Relaxed surfaces of GaAlAsP (I212121)

Miller indices refer to the conventional cell with roughly a = 5.6 Å, b = 5.6 Å, c = 11.1 Å. A slab's termination, or an adsorbate's site, needn't be the most stable one. Unless it was free, the lattice is the bulk crystal's, which may come from another functional.

A (110) slab (6 Al, 6 As, 6 Ga and 6 P atoms), relaxed in r2SCAN+rVV10 with the first 8 atoms held:
24
Lattice="6.7975 0 0 -2.257 6.4119 0 0 0 23.8516" pbc="T T F"
Al 0.595 0.84 10.898
P 2.836 1.602 10.945
As 5.101 4.812 10.945
Al 2.811 3.97 10.992
Ga 3.941 0.766 12.865
As -0.56 1.601 12.909
P 1.706 4.81 12.909
Ga -0.535 4.044 12.953
As 2.976 1.49 6.774
P -1.58 4.738 6.851
Al 3.185 3.798 7.413
Al 0.855 0.558 7.457
Ga -0.605 3.987 8.875
Ga 3.956 0.864 8.955
P 6.217 1.615 8.971
As 1.687 4.824 8.99
As 2.796 1.633 14.85
Al 2.826 4.076 14.9
P 5.079 4.829 14.868
Al 0.516 0.784 14.987
Ga 4.301 0.603 16.408
Ga -0.277 3.768 16.36
P -0.47 1.545 16.995
As 1.832 4.711 17.071

A (012) slab (12 Al, 12 As, 12 Ga and 12 P atoms), relaxed in r2SCAN+rVV10:
48
Lattice="5.5565 0 0 0 15.7006 0 0 0 23.8461" pbc="T T F"
As 2.848 5.903 6.75
As 2.856 1.971 6.751
P 2.857 13.708 6.838
P 2.806 9.808 6.857
Al 1.72 15.647 7.416
Ga 1.645 3.931 7.453
Al 1.681 7.884 7.497
Ga 1.737 11.779 7.452
Al 4.062 9.76 8.849
Al 4.058 2.016 8.898
Ga 4.113 5.9 8.874
Ga 4.011 13.733 8.906
As 5.454 0.007 8.98
P 5.452 3.939 8.999
P 5.456 7.848 9.008
As 5.454 11.764 9.008
P 2.705 1.972 10.883
Al 1.291 3.884 10.934
As 2.698 5.888 10.903
As 2.709 9.815 10.915
P 2.698 13.745 10.911
Ga 1.366 0.011 10.964
Ga 1.236 7.853 10.996
Al 1.307 11.822 11.025
Al 4.085 13.704 12.821
As 5.488 0.01 12.931
Ga 4.014 1.973 12.85
As 5.476 3.937 12.943
Al 4.069 5.942 12.912
Ga 4.145 9.814 12.882
P 5.477 11.781 12.936
P 5.483 7.854 12.964
P 2.678 1.978 14.838
P 2.674 5.887 14.847
As 2.676 13.763 14.838
Al 1.279 7.81 14.948
As 2.675 9.818 14.866
Ga 1.233 11.794 14.94
Al 1.284 0.066 14.997
Ga 1.335 3.926 14.972
Al 4.459 1.942 16.349
Ga 4.424 5.895 16.393
Al 4.498 9.88 16.431
Ga 4.515 13.747 16.394
P 0.028 0.018 16.989
P 0.078 11.819 17.008
As 0.07 3.922 17.096
As 0.077 7.854 17.095

A (102) slab (12 Al, 12 As, 12 Ga and 12 P atoms), relaxed in r2SCAN+rVV10:
48
Lattice="5.5546 0 0 0 15.7033 0 0 0 23.8426" pbc="T T F"
As 1.481 0.978 6.739
P 1.445 4.925 6.845
P 1.44 8.842 6.844
As 1.441 12.73 6.757
Ga 0.315 2.981 7.407
Al 0.354 6.878 7.45
Ga 0.29 10.744 7.493
Al 0.267 14.722 7.46
Ga 2.669 0.924 8.908
Al 2.614 4.912 8.889
Ga 2.672 8.88 8.866
Al 2.728 12.75 8.854
As 4.061 2.939 8.993
As 4.062 6.875 8.992
P 4.065 10.793 9.009
P 4.065 14.71 8.996
P 1.307 0.966 10.884
P 1.318 4.901 10.906
As 1.31 8.836 10.927
As 1.317 12.748 10.886
Ga 5.459 14.753 10.939
Al 5.536 2.934 10.962
Ga 5.475 6.82 11.019
Al 5.395 10.795 10.993
Al 2.617 0.964 12.85
Ga 2.697 4.938 12.824
As 4.088 2.922 12.916
P 4.095 6.857 12.936
Al 2.758 8.824 12.88
Ga 2.682 12.709 12.904
P 4.085 10.792 12.959
As 4.094 14.714 12.957
P 1.288 0.965 14.834
As 1.283 8.819 14.849
P 1.288 12.752 14.847
As 1.285 4.884 14.851
Ga 5.447 10.834 14.935
Ga 5.449 2.879 14.977
Al 5.392 6.846 14.954
Al 5.505 14.712 14.989
Ga 3.067 1.014 16.349
Al 3.131 4.88 16.393
Ga 3.093 8.777 16.435
Al 3.044 12.739 16.382
P 4.217 2.916 16.999
P 4.222 6.834 16.998
As 4.258 10.781 17.104
As 4.218 14.731 17.086

A (001) slab (6 Al, 6 As, 6 Ga and 6 P atoms), relaxed in r2SCAN+rVV10:
24
Lattice="5.5546 0 0 0 5.5565 0 0 0 30.5822" pbc="T T F"
Ga 5.539 1.434 8.123
As 3.972 5.347 8.202
P 1.56 2.935 8.316
Al 2.735 1.377 9.728
Al 0.059 4.175 9.728
P 1.391 0.002 11.128
As 4.171 2.778 11.134
Ga 0.011 1.327 12.519
Ga 2.77 4.227 12.517
As 1.391 2.777 13.917
P 4.169 5.555 13.897
Al 2.854 1.389 15.291
Al 5.486 4.167 15.291
As 1.391 0.001 16.665
P 4.169 2.779 16.685
Ga 0.011 1.451 18.064
Ga 2.77 4.107 18.065
As 4.171 0 19.448
P 1.391 2.776 19.454
Al 2.735 1.401 20.854
Al 0.059 4.159 20.854
P 1.56 5.4 22.267
As 3.972 2.987 22.38
Ga 5.539 1.344 22.46
